Relaxed crystal structures

InAl3O6 (R3), relaxed in r2SCAN:
{"group": "R3", "cell": {"a": 4.952, "c": 13.311}, "sites": [["In", "3a", 0, 0, 0.358], ["Al", "3a", 0, 0, 0.1439], ["Al", "3a", 0, 0, 0.6361], ["Al", "3a", 0, 0, 0.8416], ["O", "9b", 0.3128, -0.011, 0.2351], ["O", "9b", 0.6903, -0.0479, 0.742]]}

InAl2BO6 (Pnma), relaxed in r2SCAN:
{"group": "Pbnm", "cell": {"a": 4.476, "b": 10.187, "c": 8.183}, "sites": [["Al", "8d", 0.9883, 0.6247, 0.4344], ["In", "4c", 0.9996, 0.9131, 0.25], ["B", "4c", 0.4195, 0.7136, 0.25], ["O", "4c", 0.7424, 0.7038, 0.25], ["O", "4c", 0.2442, 0.5889, 0.25], ["O", "8d", 0.285, 0.7791, 0.1001], ["O", "8d", 0.7202, 0.9714, 0.0701]]}

La2InAlO6 (P21/c), relaxed in r2SCAN:
{"group": "P2_1/n", "cell": {"a": 5.591, "b": 5.634, "c": 7.938, "beta": 89.58}, "sites": [["La", "4e", 0.9912, 0.0341, 0.2495], ["In", "2b", 0.5, 0, 0], ["Al", "2c", 0, 0.5, 0], ["O", "4e", 0.0835, 0.4794, 0.2351], ["O", "4e", 0.7291, 0.2999, 0.0436], ["O", "4e", 0.198, 0.2266, 0.9536]]}

SrLaInSiO6 (R3), relaxed in r2SCAN:
{"group": "R3", "cell": {"a": 5.538, "c": 13.365}, "sites": [["Sr", "3a", 0, 0, 0.25], ["La", "3a", 0, 0, 0.7473], ["In", "3a", 0, 0, -0.0011], ["Si", "3a", 0, 0, 0.4995], ["O", "9b", 0.5305, -0.0305, 0.243], ["O", "9b", 0.4595, 0.0311, 0.7548]]}

MgInAlSiO6 (R3), relaxed in r2SCAN:
{"group": "R3", "cell": {"a": 5.003, "c": 12.829}, "sites": [["In", "3a", 0, 0, 0.358], ["Al", "3a", 0, 0, 0.1334], ["Si", "3a", 0, 0, 0.6312], ["Mg", "3a", 0, 0, 0.8488], ["O", "9b", 0.2748, -0.0645, 0.2274], ["O", "9b", 0.6881, -0.0606, 0.7246]]}

ScInAl2O6 (R3), relaxed in r2SCAN:
{"group": "R3", "cell": {"a": 5.104, "c": 13.261}, "sites": [["In", "3a", 0, 0, 0.358], ["Al", "3a", 0, 0, 0.1388], ["Al", "3a", 0, 0, 0.636], ["Sc", "3a", 0, 0, 0.854], ["O", "9b", 0.2738, -0.0494, 0.2317], ["O", "9b", 0.6808, -0.0555, 0.7337]]}

InAl3O6 (R3), relaxed in SCAN:
{"group": "R3", "cell": {"a": 4.942, "c": 13.279}, "sites": [["In", "3a", 0, 0, 0.358], ["Al", "3a", 0, 0, 0.1437], ["Al", "3a", 0, 0, 0.6358], ["Al", "3a", 0, 0, 0.8413], ["O", "9b", 0.3128, -0.0112, 0.2346], ["O", "9b", 0.6902, -0.0485, 0.7416]]}
